Relaxed crystal structures

CoTi2Te5 (P63/mmc), relaxed in r2SCAN+rVV10:
{"group": "P6_3/mmc", "cell": {"a": 3.814, "c": 33.458}, "sites": [["Co", "2a", 0, 0, 0], ["Ti", "4e", 0, 0, 0.1964], ["Te", "2c", "1/3", "2/3", 0.25], ["Te", "4f", "1/3", "2/3", 0.5377], ["Te", "4f", "1/3", "2/3", 0.6475]]}

CoTi2Te5 (P-3m1), relaxed in r2SCAN+rVV10:
{"group": "P-3m1", "cell": {"a": 3.792, "c": 33.837}, "sites": [["Co", "2d", "1/3", "2/3", 0.9814], ["Te", "2d", "1/3", "2/3", 0.0568], ["Ti", "2c", 0, 0, 0.2068], ["Ti", "2c", 0, 0, 0.4022], ["Te", "2d", "1/3", "2/3", 0.8436], ["Te", "2d", "1/3", "2/3", 0.2566], ["Te", "2d", "1/3", "2/3", 0.6479], ["Te", "2d", "1/3", "2/3", 0.4522]]}

CoTi2Te5 (P-1), relaxed in r2SCAN+rVV10:
{"group": "P-1", "cell": {"a": 6.604, "b": 10.143, "c": 7.299, "alpha": 119.19, "beta": 90.44, "gamma": 70.6}, "sites": [["Co", "1a", 0, 0, 0], ["Co", "1f", 0.5, 0, 0.5], ["Ti", "2i", 0.8102, 0.3999, -0.0017], ["Ti", "2i", 0.59, 0.8011, 0.0143], ["Te", "2i", 0.2692, 0.105, 0.2525], ["Te", "2i", 0.0861, 0.503, 0.2663], ["Te", "2i", 0.8851, 0.9088, 0.2568], ["Te", "2i", 0.6973, 0.2903, 0.2451], ["Te", "2i", 0.4807, 0.6995, 0.2725]]}

CoTi2Te5 (Cmcm), relaxed in r2SCAN+rVV10:
{"group": "Cmcm", "cell": {"a": 3.73, "b": 14.065, "c": 16.566}, "sites": [["Ti", "8f", 0, 0.2256, 0.1049], ["Co", "4c", 0, 0.701, 0.25], ["Te", "8f", 0.5, 0.0868, 0.1352], ["Te", "8f", 0, 0.1421, 0.9505], ["Te", "4c", 0, 0.3262, 0.25]]}

CoTi2Te5 (P-3m1), relaxed in r2SCAN+rVV10:
{"group": "P-3m1", "cell": {"a": 3.822, "c": 31.26}, "sites": [["Co", "1a", 0, 0, 0], ["Co", "1b", 0, 0, 0.5], ["Ti", "2c", 0, 0, 0.1004], ["Ti", "2c", 0, 0, 0.3091], ["Te", "2d", "1/3", "2/3", 0.9543], ["Te", "2d", "1/3", "2/3", 0.1536], ["Te", "2d", "1/3", "2/3", 0.7441], ["Te", "2d", "1/3", "2/3", 0.3631], ["Te", "2d", "1/3", "2/3", 0.5404]]}

CoTi2Te5 (P3m1), relaxed in r2SCAN+rVV10:
{"group": "P3m1", "cell": {"a": 3.86, "c": 31.945}, "sites": [["Te", "1c", "2/3", "1/3", 0], ["Ti", "1a", 0, 0, 0.0512], ["Co", "1c", "2/3", "1/3", 0.0804], ["Te", "1b", "1/3", "2/3", 0.1135], ["Te", "1c", "2/3", "1/3", 0.2147], ["Co", "1a", 0, 0, 0.2541], ["Te", "1b", "1/3", "2/3", 0.2927], ["Te", "1c", "2/3", "1/3", 0.3869], ["Ti", "1a", 0, 0, 0.4393], ["Te", "1b", "1/3", "2/3", 0.4909], ["Te", "1c", "2/3", "1/3", 0.5905], ["Ti", "1a", 0, 0, 0.6427], ["Te", "1b", "1/3", "2/3", 0.6946], ["Te", "1c", "2/3", "1/3", 0.7948], ["Ti", "1a", 0, 0, 0.8466], ["Te", "1b", "1/3", "2/3", 0.8989]]}

CoTi2Te5 (P-3m1), relaxed in r2SCAN+rVV10:
{"group": "P-3m1", "cell": {"a": 3.808, "c": 97.601}, "sites": [["Co", "2d", "2/3", "1/3", 0.0035], ["Co", "2c", 0, 0, 0.0124], ["Te", "2d", "1/3", "2/3", 0.0248], ["Ti", "2c", 0, 0, 0.0742], ["Ti", "2c", 0, 0, 0.1416], ["Ti", "2c", 0, 0, 0.209], ["Ti", "2c", 0, 0, 0.2764], ["Ti", "2c", 0, 0, 0.3437], ["Ti", "2c", 0, 0, 0.4108], ["Te", "2d", "2/3", "1/3", 0.0568], ["Te", "2d", "2/3", "1/3", 0.1243], ["Te", "2d", "2/3", "1/3", 0.1917], ["Te", "2d", "2/3", "1/3", 0.2591], ["Te", "2d", "2/3", "1/3", 0.3265], ["Te", "2d", "2/3", "1/3", 0.3937], ["Te", "2d", "1/3", "2/3", 0.0914], ["Te", "2d", "1/3", "2/3", 0.1588], ["Te", "2d", "1/3", "2/3", 0.2263], ["Te", "2d", "1/3", "2/3", 0.2936], ["Te", "2d", "1/3", "2/3", 0.361], ["Te", "2d", "1/3", "2/3", 0.4282], ["Te", "2d", "2/3", "1/3", 0.459], ["Co", "2c", 0, 0, 0.472], ["Te", "2d", "1/3", "2/3", 0.4853]]}

CoTi2Te5 (P-3m1), relaxed in r2SCAN+rVV10:
{"group": "P-3m1", "cell": {"a": 3.805, "c": 163.179}, "sites": [["Co", "2d", "1/3", "2/3", 0.0028], ["Co", "2c", 0, 0, 0.0075], ["Co", "2d", "2/3", "1/3", 0.0123], ["Te", "2d", "1/3", "2/3", 0.0202], ["Ti", "2c", 0, 0, 0.0509], ["Ti", "2c", 0, 0, 0.0912], ["Ti", "2c", 0, 0, 0.1315], ["Ti", "2c", 0, 0, 0.1718], ["Ti", "2c", 0, 0, 0.212], ["Ti", "2c", 0, 0, 0.2522], ["Ti", "2c", 0, 0, 0.2925], ["Ti", "2c", 0, 0, 0.3328], ["Ti", "2c", 0, 0, 0.3731], ["Ti", "2c", 0, 0, 0.4132], ["Te", "2d", "2/3", "1/3", 0.0405], ["Te", "2d", "2/3", "1/3", 0.0809], ["Te", "2d", "2/3", "1/3", 0.1212], ["Te", "2d", "2/3", "1/3", 0.1615], ["Te", "2d", "2/3", "1/3", 0.2017], ["Te", "2d", "2/3", "1/3", 0.2419], ["Te", "2d", "2/3", "1/3", 0.2821], ["Te", "2d", "2/3", "1/3", 0.3224], ["Te", "2d", "2/3", "1/3", 0.3628], ["Te", "2d", "2/3", "1/3", 0.403], ["Te", "2d", "1/3", "2/3", 0.0612], ["Te", "2d", "1/3", "2/3", 0.1016], ["Te", "2d", "1/3", "2/3", 0.1419], ["Te", "2d", "1/3", "2/3", 0.1821], ["Te", "2d", "1/3", "2/3", 0.2223], ["Te", "2d", "1/3", "2/3", 0.2625], ["Te", "2d", "1/3", "2/3", 0.3028], ["Te", "2d", "1/3", "2/3", 0.3431], ["Te", "2d", "1/3", "2/3", 0.3834], ["Te", "2d", "1/3", "2/3", 0.4236], ["Te", "2d", "2/3", "1/3", 0.442], ["Co", "2c", 0, 0, 0.4498], ["Te", "2d", "1/3", "2/3", 0.4578], ["Te", "2d", "2/3", "1/3", 0.4754], ["Co", "2c", 0, 0, 0.4833], ["Te", "2d", "1/3", "2/3", 0.4912]]}

CoTi2Te5 (P21/m), relaxed in r2SCAN+rVV10:
{"group": "P2_1/m", "cell": {"a": 16.816, "b": 3.75, "c": 6.663, "beta": 90.66}, "sites": [["Co", "2e", 0.0517, 0.75, 0.9977], ["Ti", "2e", 0.1978, 0.25, 0.9855], ["Ti", "2e", 0.4007, 0.75, 0.9963], ["Te", "2e", 0.0712, 0.25, 0.2517], ["Te", "2e", 0.1508, 0.75, 0.7132], ["Te", "2e", 0.2716, 0.75, 0.2399], ["Te", "2e", 0.338, 0.25, 0.7397], ["Te", "2e", 0.4671, 0.25, 0.2528]]}

CoTi2Te5 (P-31m), relaxed in r2SCAN+rVV10:
{"group": "P-31m", "cell": {"a": 6.595, "c": 31.077}, "sites": [["Co", "1a", 0, 0, 0], ["Co", "2c", "1/3", "2/3", 0], ["Co", "2e", 0, 0, 0.2929], ["Co", "1b", 0, 0, 0.5], ["Ti", "2e", 0, 0, 0.1937], ["Ti", "4h", "1/3", "2/3", 0.1917], ["Ti", "2e", 0, 0, 0.3975], ["Ti", "4h", "1/3", "2/3", 0.3973], ["Te", "6k", 0.3333, 0, 0.0409], ["Te", "6k", 0.669, 0, 0.1381], ["Te", "6k", 0.34, 0, 0.2463], ["Te", "6k", 0.6637, 0, 0.343], ["Te", "6k", 0.3375, 0, 0.4516]]}

CoTi2Te5 (C2/m), relaxed in r2SCAN+rVV10:
{"group": "C2/m", "cell": {"a": 15.09, "b": 3.809, "c": 28.613, "beta": 90.07}, "sites": [["Co", "4i", 0.1954, 0, 0.0517], ["Co", "4i", 0.2258, 0, 0.4729], ["Ti", "4i", -0.0002, 0, 0.7654], ["Ti", "4i", 0.1861, 0, 0.5602], ["Ti", "4i", 0.3986, 0, 0.8673], ["Ti", "4i", 0.4048, 0, 0.3383], ["Te", "4i", 0.0241, 0, 0.6011], ["Te", "4i", 0.0304, 0, 0.0751], ["Te", "4i", 0.1649, 0, 0.1974], ["Te", "4i", 0.1658, 0, 0.72], ["Te", "4i", 0.2346, 0, 0.383], ["Te", "4i", 0.2344, 0, 0.8992], ["Te", "4i", 0.3392, 0, 0.0046], ["Te", "4i", 0.3797, 0, 0.5089], ["Te", "4i", 0.431, 0, 0.1763], ["Te", "4i", 0.4328, 0, 0.703]]}
